Relaxed surfaces of MoO3 (P212121)

Miller indices refer to the conventional cell with roughly a = 7.4 Å, b = 12.7 Å, c = 7.8 Å. A slab's termination, or an adsorbate's site, needn't be the most stable one. Unless it was free, the lattice is the bulk crystal's, which may come from another functional.

A (010) slab (12 Mo and 36 O atoms), relaxed in r2SCAN with the first 24 atoms held:
48
Lattice="7.298 0 0 0 7.7589 0 0 0 27.3854" pbc="T T F"
O 1.857 0.194 10.029
O 1.815 3.679 10.027
Mo 3.512 4.143 10.283
Mo 0.155 7.489 10.279
O 7.05 1.91 10.458
O 3.918 1.975 10.453
O 0.269 5.784 10.548
O 3.4 5.849 10.542
Mo 3.804 0.27 10.721
Mo 7.161 3.616 10.717
O 5.464 4.08 10.973
O 5.506 7.565 10.972
O 0.487 0.118 12.317
O 3.196 3.782 12.312
O 3.155 0.171 12.361
O 0.524 3.737 12.359
O 1.871 5.848 13.496
Mo 1.553 0.258 13.72
Mo 2.096 4.138 13.658
O 1.778 1.969 13.883
O 0.494 4.05 15.018
O 3.125 7.616 15.02
O 3.162 3.997 15.061
O 0.453 7.661 15.067
O 4.704 0.159 5.944
O 6.287 3.759 5.949
O 5.409 5.775 7.398
Mo 5.772 3.639 7.54
Mo 5.197 7.522 7.499
O 5.56 1.897 7.747
O 4.072 3.988 8.589
O 6.913 7.615 8.58
O 7.084 4.002 8.693
O 3.876 7.691 8.677
Mo 0.081 4.143 16.688
Mo 3.534 7.494 16.695
O 5.399 0.081 16.774
O 5.519 3.792 16.75
O 3.577 1.865 17.026
O 0.047 2.005 17.021
O 3.696 5.787 17.034
O 7.228 5.847 17.051
Mo 7.209 0.27 17.288
Mo 3.703 3.604 17.278
O 1.73 3.907 17.414
O 1.898 7.72 17.429
O 7.003 0.149 18.941
O 3.928 3.739 18.927

A (010) slab (12 Mo and 36 O atoms), relaxed in r2SCAN with the first 10 atoms held:
48
Lattice="7.298 0 0 0 7.7589 0 0 0 27.3854" pbc="T T F"
O 4.704 0.159 5.944
O 6.287 3.759 5.949
O 5.409 5.775 7.398
Mo 5.772 3.639 7.54
Mo 5.197 7.522 7.499
O 5.56 1.897 7.747
O 4.072 3.988 8.589
O 6.913 7.615 8.58
O 7.084 4.002 8.693
O 3.876 7.691 8.677
O 1.809 0.278 10.121
O 1.855 3.601 10.121
Mo 3.529 4.13 10.289
Mo 0.135 7.504 10.289
O 7.001 1.91 10.507
O 3.962 1.985 10.52
O 0.313 5.805 10.532
O 3.361 5.834 10.51
Mo 3.78 0.273 10.713
Mo 7.183 3.618 10.715
O 5.486 4.132 10.914
O 5.483 7.515 10.905
O 3.134 0.123 12.346
O 0.392 0.063 12.363
O 0.542 3.771 12.356
O 3.281 3.834 12.355
O 1.884 5.842 13.593
Mo 1.494 0.233 13.726
Mo 2.144 4.113 13.674
O 1.767 1.959 13.816
O 0.383 4.074 14.993
O 3.22 7.628 14.998
O 3.111 3.902 15.11
O 0.486 7.73 15.124
Mo 0.038 4.155 16.678
Mo 3.554 7.494 16.688
O 5.408 0.056 16.841
O 5.486 3.821 16.801
O 3.661 5.779 17.02
O 3.587 1.86 17.086
O 0.016 2.013 17.065
O 7.235 5.862 17.062
Mo 3.66 3.602 17.337
Mo 7.229 0.279 17.358
O 1.704 3.896 17.398
O 1.899 7.735 17.418
O 7.039 0.167 19.012
O 3.872 3.753 18.985

A (010) slab with H added as an adsorbate (1 H, 12 Mo and 36 O atoms, net moment 1 μB), relaxed in r2SCAN with the first 18 atoms held:
49
Lattice="7.298 0 0 0 7.7589 0 0 0 27.3854" pbc="T T F"
O 7.003 0.149 5.944
O 3.928 3.739 5.958
O 1.73 3.907 7.472
O 1.898 7.72 7.456
Mo 7.209 0.27 7.598
Mo 3.703 3.604 7.607
O 7.228 5.847 7.835
O 3.577 1.865 7.86
O 0.047 2.005 7.865
O 3.696 5.787 7.852
O 5.399 0.081 8.112
O 5.519 3.792 8.135
Mo 0.081 4.143 8.197
Mo 3.534 7.494 8.19
O 3.162 3.997 9.824
O 0.453 7.661 9.819
O 0.494 4.05 9.868
O 3.125 7.616 9.866
O 1.739 1.977 11.042
Mo 1.498 0.239 11.178
Mo 2.129 4.102 11.224
O 1.87 5.823 11.396
O 0.473 3.757 12.53
O 0.376 0.06 12.563
O 3.083 0.218 12.609
O 3.232 3.753 12.585
O 5.393 3.615 14.05
O 5.392 0.325 14.123
Mo 7.173 3.609 14.183
O 6.908 5.801 14.214
O 3.838 5.876 14.194
Mo 3.599 0.366 14.307
O 0.168 1.936 14.538
Mo 3.49 4.23 14.531
Mo 7.282 7.476 14.475
O 3.314 2.041 14.648
O 1.743 4.258 14.735
O 1.75 7.51 14.811
O 3.965 4.134 16.309
O 7.011 4.052 16.285
O 3.892 7.538 16.32
O 6.846 7.513 16.385
O 5.372 2.001 16.749
Mo 5.581 3.624 17.22
Mo 5.324 7.336 17.379
O 5.36 5.619 17.868
O 5.313 0.469 18.841
O 5.835 3.219 19.01
H 5.706 2.259 19.201

A (010) slab with H added as an adsorbate (1 H, 12 Mo and 36 O atoms, net moment 1 μB), relaxed in r2SCAN with the first 18 atoms held:
49
Lattice="7.298 0 0 0 7.7589 0 0 0 27.3854" pbc="T T F"
O 7.003 0.149 5.944
O 3.928 3.739 5.958
O 1.73 3.907 7.472
O 1.898 7.72 7.456
Mo 7.209 0.27 7.598
Mo 3.703 3.604 7.607
O 7.228 5.847 7.835
O 3.577 1.865 7.86
O 0.047 2.005 7.865
O 3.696 5.787 7.852
O 5.399 0.081 8.112
O 5.519 3.792 8.135
Mo 0.081 4.143 8.197
Mo 3.534 7.494 8.19
O 3.162 3.997 9.824
O 0.453 7.661 9.819
O 0.494 4.05 9.868
O 3.125 7.616 9.866
O 1.759 1.979 11.073
Mo 1.504 0.249 11.172
Mo 2.154 4.126 11.249
O 1.848 5.838 11.368
O 0.375 0.061 12.546
O 3.13 0.123 12.513
O 0.512 3.753 12.582
O 3.267 3.853 12.597
O 5.382 0.257 14.118
O 5.427 3.564 14.098
Mo 3.549 0.311 14.232
Mo 7.209 3.554 14.238
O 6.921 5.768 14.232
O 3.898 5.834 14.409
Mo 7.254 7.437 14.43
O 0.2 1.877 14.534
O 3.303 2.003 14.5
Mo 3.542 4.165 14.649
O 1.787 4.203 14.78
O 1.796 7.457 14.765
O 7.075 3.996 16.279
O 3.876 0.001 16.375
O 3.982 3.906 16.39
O 6.892 7.583 16.365
O 5.545 1.873 17.191
Mo 5.337 7.488 17.295
Mo 5.698 3.608 17.359
O 5.299 5.764 17.506
O 6.071 3.788 18.992
O 5.278 0.183 19.123
H 5.227 7.197 19.735

A (010) slab with H added as an adsorbate (1 H, 12 Mo and 36 O atoms, net moment 1 μB), relaxed in r2SCAN with the first 18 atoms held:
49
Lattice="7.298 0 0 0 7.7589 0 0 0 27.3854" pbc="T T F"
O 7.003 0.149 5.944
O 3.928 3.739 5.958
O 1.73 3.907 7.472
O 1.898 7.72 7.456
Mo 7.209 0.27 7.598
Mo 3.703 3.604 7.607
O 7.228 5.847 7.835
O 3.577 1.865 7.86
O 0.047 2.005 7.865
O 3.696 5.787 7.852
O 5.399 0.081 8.112
O 5.519 3.792 8.135
Mo 0.081 4.143 8.197
Mo 3.534 7.494 8.19
O 3.162 3.997 9.824
O 0.453 7.661 9.819
O 0.494 4.05 9.868
O 3.125 7.616 9.866
O 1.764 1.959 11.043
Mo 1.487 0.236 11.183
Mo 2.165 4.119 11.252
O 1.874 5.838 11.399
O 0.379 0.089 12.557
O 3.127 0.175 12.558
O 0.563 3.723 12.561
O 3.318 3.81 12.56
O 5.486 0.316 14.08
O 5.486 3.583 14.09
Mo 3.703 0.329 14.225
Mo 7.27 3.58 14.233
O 7.017 5.779 14.242
O 3.96 5.87 14.248
O 0.272 1.896 14.571
O 3.4 2.007 14.559
Mo 3.605 4.208 14.581
Mo 0.078 7.453 14.556
O 1.856 4.228 14.731
O 1.826 7.43 14.716
O 7.178 4.007 16.269
O 3.811 7.638 16.264
O 6.943 7.554 16.345
O 4.031 4.087 16.351
O 5.481 1.947 16.861
Mo 5.28 0.114 17.262
Mo 5.724 3.75 17.275
O 5.467 5.805 17.73
H 5.487 5.815 18.694
O 5.07 0.297 18.922
O 6.02 3.582 18.92

A (010) slab with H added as an adsorbate (1 H, 12 Mo and 36 O atoms, net moment 1 μB), relaxed in r2SCAN with the first 18 atoms held:
49
Lattice="7.298 0 0 0 7.7589 0 0 0 27.3854" pbc="T T F"
O 7.003 0.149 5.944
O 3.928 3.739 5.958
O 1.73 3.907 7.472
O 1.898 7.72 7.456
Mo 7.209 0.27 7.598
Mo 3.703 3.604 7.607
O 7.228 5.847 7.835
O 3.577 1.865 7.86
O 0.047 2.005 7.865
O 3.696 5.787 7.852
O 5.399 0.081 8.112
O 5.519 3.792 8.135
Mo 0.081 4.143 8.197
Mo 3.534 7.494 8.19
O 3.162 3.997 9.824
O 0.453 7.661 9.819
O 0.494 4.05 9.868
O 3.125 7.616 9.866
O 1.746 1.974 11.047
Mo 1.499 0.252 11.181
Mo 2.152 4.128 11.245
O 1.865 5.841 11.386
O 0.376 0.084 12.548
O 3.148 0.162 12.507
O 0.51 3.746 12.568
O 3.251 3.809 12.59
O 5.448 4.085 14.054
O 5.381 7.493 14.106
Mo 3.58 0.296 14.229
Mo 7.163 3.587 14.209
O 6.985 1.883 14.408
O 0.22 5.761 14.361
O 3.333 5.814 14.423
O 3.891 1.989 14.458
Mo 7.269 7.451 14.465
Mo 3.496 4.117 14.655
O 1.809 0.222 14.797
O 1.814 3.6 14.814
O 7.086 3.958 16.276
O 4.016 4.01 16.387
O 6.884 7.645 16.377
O 3.914 7.665 16.399
O 5.462 1.893 17.137
Mo 5.705 3.61 17.363
Mo 5.358 7.479 17.351
O 5.419 5.763 17.624
O 6.086 3.647 19.009
O 5.271 0.229 19.153
H 5.344 1.166 19.377

A (010) slab with H added as an adsorbate (1 H, 12 Mo and 36 O atoms, net moment 1 μB), relaxed in r2SCAN with the first 18 atoms held:
49
Lattice="7.298 0 0 0 7.7589 0 0 0 27.3854" pbc="T T F"
O 7.003 0.149 5.944
O 3.928 3.739 5.958
O 1.73 3.907 7.472
O 1.898 7.72 7.456
Mo 7.209 0.27 7.598
Mo 3.703 3.604 7.607
O 7.228 5.847 7.835
O 3.577 1.865 7.86
O 0.047 2.005 7.865
O 3.696 5.787 7.852
O 5.399 0.081 8.112
O 5.519 3.792 8.135
Mo 0.081 4.143 8.197
Mo 3.534 7.494 8.19
O 3.162 3.997 9.824
O 0.453 7.661 9.819
O 0.494 4.05 9.868
O 3.125 7.616 9.866
O 1.749 1.977 11.03
Mo 1.502 0.258 11.176
Mo 2.152 4.127 11.245
O 1.87 5.841 11.397
O 0.384 0.102 12.549
O 3.149 0.189 12.515
O 0.517 3.725 12.566
O 3.253 3.795 12.587
O 5.448 4.063 14.049
O 5.389 7.513 14.097
Mo 3.582 0.298 14.236
Mo 7.167 3.582 14.211
O 0.216 5.756 14.317
O 7.009 1.879 14.437
O 3.346 5.818 14.375
O 3.873 1.991 14.489
Mo 7.273 7.444 14.454
Mo 3.497 4.127 14.64
O 1.814 0.199 14.808
O 1.816 3.622 14.816
O 7.078 3.989 16.271
O 4.014 4.061 16.383
O 3.942 7.591 16.396
O 6.887 7.572 16.372
O 5.458 1.888 16.957
Mo 5.682 3.572 17.321
Mo 5.378 7.446 17.37
O 5.432 5.752 17.751
O 6.008 3.472 18.982
O 5.326 0.381 19.102
H 5.459 1.332 19.25
